Relaxed structures: P4/mmm PdHg(110) on C2/m SrBi2O4(100)

5 cells of PdHg(110) on 3 of SrBi2O4(100), with [1-10] along [010]; the film is strained by +1.2% and −4.5% in the plane and +2.6% along its normal. The learned potential PET-MAD placed the film on the substrate, for up to three pairs of terminations. DFT then relaxed up to 6 Å on each side of the interface, with the rest of the substrate held and the rest of the film rigid, and the same atoms of each slab alone.

The interface (24 Bi, 30 Hg, 48 O, 30 Pd and 12 Sr atoms), relaxed in r2SCAN+rVV10:
144
Lattice="4.3374 0 0 0 18.107 0 0 0 43.2" pbc="T T F"
Bi 2.169 3.102 6.54
Bi 2.169 9.137 6.54
Bi 2.169 15.173 6.54
O 0.003 3.734 6.838
O 0.003 9.77 6.838
O 0.003 15.806 6.838
O 2.171 5.21 6.884
O 2.171 11.246 6.884
O 2.171 17.282 6.884
Bi 4.337 5.894 6.965
Bi 4.337 11.93 6.965
Bi 4.337 17.965 6.965
O 2.171 2.382 8.434
O 2.171 8.418 8.434
O 2.171 14.454 8.434
O 0.001 5.843 8.979
O 0.001 11.879 8.979
O 0.001 17.914 8.979
Sr 0.001 3.428 9.598
Sr 0.001 9.464 9.598
Sr 0.001 15.499 9.598
Sr 2.17 0.557 10.12
Sr 2.17 6.593 10.12
Sr 2.17 12.628 10.12
O 2.169 4.189 10.748
O 2.169 10.224 10.748
O 2.169 16.26 10.748
O 0 1.597 11.288
O 0 7.633 11.288
O 0 13.669 11.288
Bi 2.169 4.112 12.763
Bi 2.169 10.148 12.763
Bi 2.169 16.184 12.763
O 2.169 0.244 12.916
O 0 4.797 12.909
O 2.169 6.28 12.916
O 0 10.832 12.909
O 2.169 12.316 12.916
O 0 16.868 12.909
Bi 0 0.891 13.202
Bi 0 6.927 13.202
Bi 0 12.962 13.202
Bi 0 3.786 16.091
Bi 0 9.822 16.091
Bi 0 15.857 16.091
O 2.169 4.433 16.378
O 0 5.916 16.384
O 2.169 10.468 16.378
O 0 11.952 16.384
O 2.169 16.504 16.378
O 0 17.987 16.384
Bi 2.169 0.565 16.53
Bi 2.169 6.6 16.53
Bi 2.169 12.636 16.53
O 0 3.08 18.005
O 0 9.115 18.005
O 0 15.151 18.005
O 2.168 0.518 18.546
O 2.167 6.516 18.544
O 2.168 12.606 18.543
Sr 2.167 10.177 19.124
Sr 2.167 4.109 19.172
Sr 2.167 16.193 19.15
Sr 4.336 1.238 19.725
Sr 4.335 7.311 19.698
Sr 4.336 13.328 19.696
O 4.335 10.888 20.152
O 4.335 16.926 20.228
O 4.335 4.928 20.379
O 2.165 8.341 20.875
O 2.166 2.332 20.957
O 2.166 14.43 20.964
O 2.166 11.418 22.1
Bi 4.335 10.744 22.153
Bi 4.334 16.75 22.234
O 4.333 12.908 22.35
O 2.165 17.459 22.314
O 4.334 0.838 22.421
Bi 4.333 4.886 22.408
O 4.332 7.067 22.453
Bi 2.165 1.425 22.794
Bi 2.163 7.734 22.827
Bi 2.165 13.444 22.759
O 2.164 5.563 22.851
Hg 4.325 3.592 25.437
Hg 4.324 10.89 25.432
Hg 4.325 0.013 25.461
Pd 2.157 5.396 25.523
Hg 4.325 7.219 25.492
Hg 4.325 14.553 25.461
Pd 2.156 1.808 25.593
Pd 2.156 9.037 25.571
Pd 2.156 12.745 25.613
Pd 2.155 16.343 25.687
Hg 2.155 0.043 27.742
Pd 4.324 1.846 27.719
Hg 2.155 3.65 27.686
Pd 4.324 5.429 27.699
Hg 2.155 7.227 27.678
Pd 4.324 9.058 27.695
Hg 2.155 10.872 27.668
Pd 4.324 12.694 27.701
Hg 2.155 14.506 27.74
Pd 4.323 16.324 27.742
Pd 2.154 9.065 29.833
Hg 4.323 0.032 29.897
Pd 2.154 1.853 29.864
Hg 4.323 3.65 29.889
Pd 2.154 5.453 29.853
Hg 4.323 7.259 29.88
Hg 4.323 10.87 29.874
Pd 2.154 12.668 29.853
Hg 4.323 14.493 29.895
Pd 2.154 16.318 29.87
Pd 4.323 1.829 32.048
Pd 4.323 5.451 32.048
Pd 4.323 9.072 32.048
Pd 4.323 12.693 32.048
Pd 4.323 16.315 32.048
Hg 2.154 0.018 32.058
Hg 2.154 3.639 32.058
Hg 2.154 7.261 32.058
Hg 2.154 10.882 32.058
Hg 2.154 14.503 32.058
Hg 4.326 0.018 34.219
Hg 4.326 3.64 34.219
Hg 4.326 7.261 34.219
Hg 4.326 10.883 34.219
Hg 4.326 14.504 34.219
Pd 2.159 1.83 34.251
Pd 2.159 5.452 34.251
Pd 2.159 9.073 34.251
Pd 2.159 12.695 34.251
Pd 2.159 16.316 34.251
Pd 4.329 1.828 36.291
Pd 4.329 5.45 36.291
Pd 4.329 9.071 36.291
Pd 4.329 12.693 36.291
Pd 4.329 16.314 36.291
Hg 2.16 0.016 36.641
Hg 2.16 3.637 36.641
Hg 2.16 7.259 36.641
Hg 2.16 10.88 36.641
Hg 2.16 14.501 36.641

The strained slab of P4/mmm PdHg(110) alone (30 Hg and 30 Pd atoms), relaxed in r2SCAN+rVV10:
60
Lattice="4.3374 0 0 0 18.107 0 0 0 25.6" pbc="T T F"
Hg 4.318 0.023 7.152
Hg 4.318 3.645 7.152
Hg 4.318 7.266 7.152
Hg 4.318 10.887 7.152
Hg 4.318 14.509 7.152
Pd 2.15 1.834 7.505
Pd 2.15 5.456 7.505
Pd 2.15 9.077 7.505
Pd 2.15 12.698 7.505
Pd 2.15 16.32 7.505
Hg 2.149 0.024 9.55
Pd 4.318 1.835 9.517
Hg 2.149 3.645 9.55
Pd 4.318 5.456 9.517
Hg 2.149 7.266 9.55
Pd 4.318 9.077 9.517
Hg 2.149 10.888 9.55
Pd 4.318 12.699 9.517
Hg 2.149 14.509 9.55
Pd 4.318 16.32 9.517
Hg 4.318 0.024 11.707
Pd 2.149 1.834 11.704
Hg 4.318 3.645 11.707
Pd 2.149 5.456 11.704
Hg 4.318 7.267 11.707
Pd 2.149 9.077 11.704
Hg 4.318 10.888 11.707
Pd 2.149 12.698 11.704
Hg 4.318 14.509 11.707
Pd 2.149 16.32 11.704
Hg 2.149 0.023 13.896
Pd 4.317 1.835 13.885
Hg 2.149 3.645 13.896
Pd 4.317 5.456 13.885
Hg 2.149 7.266 13.896
Pd 4.317 9.077 13.885
Hg 2.149 10.887 13.896
Pd 4.317 12.699 13.885
Hg 2.149 14.509 13.896
Pd 4.317 16.32 13.885
Hg 4.321 0.024 16.056
Pd 2.153 1.836 16.089
Hg 4.321 3.645 16.056
Pd 2.153 5.457 16.089
Hg 4.321 7.267 16.056
Pd 2.153 9.079 16.089
Hg 4.321 10.888 16.056
Pd 2.153 12.7 16.089
Hg 4.321 14.509 16.056
Pd 2.153 16.321 16.089
Pd 4.323 1.834 18.129
Pd 4.323 5.455 18.129
Pd 4.323 9.077 18.129
Pd 4.323 12.698 18.129
Pd 4.323 16.319 18.129
Hg 2.155 0.021 18.478
Hg 2.155 3.643 18.478
Hg 2.155 7.264 18.478
Hg 2.155 10.885 18.478
Hg 2.155 14.507 18.478
